Relaxed crystal structures

CsTe2O6 (R-3m), relaxed in r2SCAN:
{"group": "R-3m", "cell": {"a": 7.317, "c": 18.372}, "sites": [["Cs", "6c", 0, 0, 0.3773], ["Te", "3a", 0, 0, 0], ["Te", "9d", 0.5, 0, 0.5], ["O", "18h", 0.8637, 0.1363, 0.0652], ["O", "18h", 0.13, 0.87, 0.1851]]}

HgAs2O6 (P-31m), relaxed in r2SCAN:
{"group": "P-31m", "cell": {"a": 4.869, "c": 5.04}, "sites": [["Hg", "1a", 0, 0, 0], ["As", "2d", "1/3", "2/3", 0.5], ["O", "6k", 0.3789, 0, 0.2968]]}

HgSb2O6 (P-31m), relaxed in r2SCAN:
{"group": "P-31m", "cell": {"a": 5.295, "c": 4.925}, "sites": [["Hg", "1a", 0, 0, 0], ["Sb", "2d", "1/3", "2/3", 0.5], ["O", "6k", 0.371, 0, 0.28]]}

PbGe2O6 (P-31m), relaxed in r2SCAN:
{"group": "P-31m", "cell": {"a": 4.949, "c": 4.579}, "sites": [["Pb", "1a", 0, 0, 0], ["Ge", "2d", "1/3", "2/3", 0.5], ["O", "6k", 0.3644, 0, 0.2756]]}

Pb2TeO6 (P312), relaxed in r2SCAN:
{"group": "P312", "cell": {"a": 5.492, "c": 5.298}, "sites": [["Pb", "1a", 0, 0, 0], ["Pb", "1d", "1/3", "2/3", 0.5], ["Te", "1f", "2/3", "1/3", 0.5], ["O", "6l", 0.3891, 0.0315, 0.2899]]}

Pb2PoO6 (P-31m), relaxed in r2SCAN:
{"group": "P-31m", "cell": {"a": 5.619, "c": 4.722}, "sites": [["Po", "1a", 0, 0, 0], ["Pb", "2d", "1/3", "2/3", 0.5], ["O", "6k", 0.3383, 0, 0.258]]}

PbSn2O6 (P42/mnm), relaxed in r2SCAN:
{"group": "P4_2/mnm", "cell": {"a": 4.834, "c": 9.792}, "sites": [["Pb", "2a", 0, 0, 0], ["Sn", "4e", 0, 0, 0.3329], ["O", "4f", 0.3145, 0.3145, 0], ["O", "8j", 0.3021, 0.3021, 0.3267]]}

NiGe2O6 (P42/mnm), relaxed in r2SCAN:
{"group": "P4_2/mnm", "cell": {"a": 4.362, "c": 8.608}, "sites": [["Ni", "2a", 0, 0, 0], ["Ge", "4e", 0, 0, 0.3331], ["O", "4f", 0.3044, 0.3044, 0], ["O", "8j", 0.3077, 0.3077, 0.3336]]}

NiGe2O6 (Pnma), relaxed in r2SCAN:
{"group": "Pnma", "cell": {"a": 26.571, "b": 2.853, "c": 4.41}, "sites": [["Ni", "4c", 0.0443, 0.25, 0.0429], ["Ge", "4c", 0.1249, 0.75, 0.5395], ["Ge", "4c", 0.2083, 0.25, 0.0403], ["O", "4c", 0.0093, 0.75, 0.2221], ["O", "4c", 0.0929, 0.25, 0.3478], ["O", "4c", 0.0742, 0.75, 0.8463], ["O", "4c", 0.1572, 0.25, 0.7339], ["O", "4c", 0.1763, 0.75, 0.2348], ["O", "4c", 0.2404, 0.75, 0.8441]]}

NiGe2O6 (P42/mnm), relaxed in HSEsol:
{"group": "P4_2/mnm", "cell": {"a": 4.314, "c": 8.52}, "sites": [["Ni", "2a", 0, 0, 0], ["Ge", "4e", 0, 0, 0.3332], ["O", "4f", 0.3027, 0.3027, 0], ["O", "8j", 0.3084, 0.3084, 0.3347]]}
